Relaxed surfaces of Li2CaI4 (Cmmm)

Miller indices refer to the conventional cell with roughly a = 8.6 Å, b = 12.3 Å, c = 4.3 Å. A slab's termination, or an adsorbate's site, needn't be the most stable one. Unless it was free, the lattice is the bulk crystal's, which may come from another functional.

A (110) slab (4 Ca, 16 I and 8 Li atoms), relaxed in r2SCAN+rVV10:
28
Lattice="7.4471 0 0 0 8.6863 0 0 0 29.024" pbc="T T F"
Li 1.08 0 8.286
I 3.665 0 9.088
I 3.8 4.343 9.218
I 7.311 2.152 9.27
I 7.311 6.535 9.27
Ca 2.467 2.211 10.975
Li 6.07 4.343 11.013
Ca 2.467 6.475 10.975
Li 6.313 0 11.082
I 1.248 0 12.795
I 4.979 2.153 12.79
I 1.186 4.343 12.803
I 4.979 6.534 12.79
Li 3.753 0 14.52
Li 3.694 4.343 14.504
I 6.261 0 16.221
I 2.468 2.19 16.234
I 6.2 4.343 16.229
I 2.468 6.496 16.234
Li 1.134 4.343 17.942
Li 1.377 0 18.011
Ca 4.981 2.132 18.049
Ca 4.981 6.554 18.049
I 3.647 0 19.806
I 0.136 2.192 19.754
I 0.136 6.495 19.754
I 3.783 4.343 19.936
Li 6.367 4.343 20.738

A (110) slab (2 Ca, 8 I and 4 Li atoms), relaxed in r2SCAN+rVV10 with the first 7 atoms held:
14
Lattice="4.3432 0 0 0 7.4471 0 0 0 27.3263" pbc="T T F"
Ca 2.172 2.456 11.011
Li 0 6.179 11.011
I 0 1.191 12.814
I 2.172 4.99 12.789
Li 0 3.724 14.512
I 2.172 2.457 16.235
I 0 6.256 16.21
Li 0 1.231 8.109
I 2.172 7.342 8.93
I 0 3.718 8.989
Ca 2.172 4.998 18.145
Li 0 1.232 18.705
I 2.172 0.064 19.836
I 0 3.726 19.868

A (010) slab (3 Ca, 12 I and 6 Li atoms), relaxed in r2SCAN+rVV10:
21
Lattice="4.3432 0 0 0 8.5526 0 0 0 33.4059" pbc="T T F"
I 2.172 0.284 7.375
Li 0 1.681 7.96
Ca 2.172 8.523 10.531
I 0 2.247 10.602
I 0 6.374 10.607
Li 0 6.43 13.547
I 2.172 0.048 13.645
I 2.172 4.285 13.612
Li 0 2.135 13.747
I 0 2.112 16.703
Ca 2.172 4.338 16.703
I 0 6.526 16.703
Li 0 2.135 19.659
I 2.172 0.048 19.761
I 2.172 4.285 19.794
Li 0 6.43 19.859
I 0 2.247 22.804
I 0 6.374 22.799
Ca 2.172 8.523 22.875
Li 0 1.681 25.446
I 2.172 0.284 26.031

A (201) slab (4 Ca, 16 I and 8 Li atoms), relaxed in r2SCAN+rVV10:
28
Lattice="8.621 0 0 -0.0026 8.621 0 0 0 24.2533" pbc="T T F"
I 1.101 1.102 7.05
I 5.443 5.445 7.411
I 5.415 1.139 7.57
I 1.137 5.415 7.57
Ca 7.617 7.619 7.629
Li 7.905 3.158 7.833
Li 3.156 7.906 7.833
Li 5.396 1.107 10.458
Li 1.105 5.397 10.458
Ca 5.386 5.388 10.534
I 3.203 3.204 10.587
I 7.591 3.204 10.639
I 3.202 7.592 10.639
I 7.581 7.584 10.671
I 1.037 1.037 13.582
I 5.416 1.029 13.615
I 1.027 5.417 13.615
Ca 3.232 3.233 13.719
I 5.415 5.417 13.667
Li 7.514 3.225 13.795
Li 3.222 7.514 13.795
Li 5.463 0.716 16.42
Li 0.714 5.463 16.42
Ca 1.002 1.002 16.624
I 7.481 3.206 16.683
I 3.204 7.482 16.683
I 3.176 3.177 16.842
I 7.517 7.52 17.204

A (221) slab (4 Ca, 16 I and 8 Li atoms), relaxed in r2SCAN+rVV10 with the first 10 atoms held:
28
Lattice="7.4471 0 0 2.536 11.1571 0 0 0 25.9654" pbc="T T F"
Ca 4.992 3.888 11.62
I 3.727 6.71 11.579
I 6.256 1.065 11.661
Li 3.724 0 12.983
I 2.457 2.772 13.004
Li 1.268 5.579 12.983
I 7.526 8.385 12.961
Ca 4.992 7.269 14.346
I 3.727 10.092 14.304
I 6.256 4.447 14.387
I 7.499 1.547 7.494
Li 6.349 3.858 8.068
I 8.054 8.592 8.374
I 3.776 3.244 8.762
Ca 5.054 0.315 8.932
Li 1.147 2.032 10.129
I 7.557 4.944 10.24
Li 6.31 8.09 10.408
I 4.994 10.654 10.392
Li 3.447 3.405 15.521
I 4.964 0.706 15.648
I 2.464 6.097 15.65
Li 8.81 8.731 15.996
Ca 5.015 10.614 17.023
I 6.335 7.879 17.117
Li 6.84 1.034 17.557
I 1.69 2.391 17.553
I 2.468 9.727 18.455
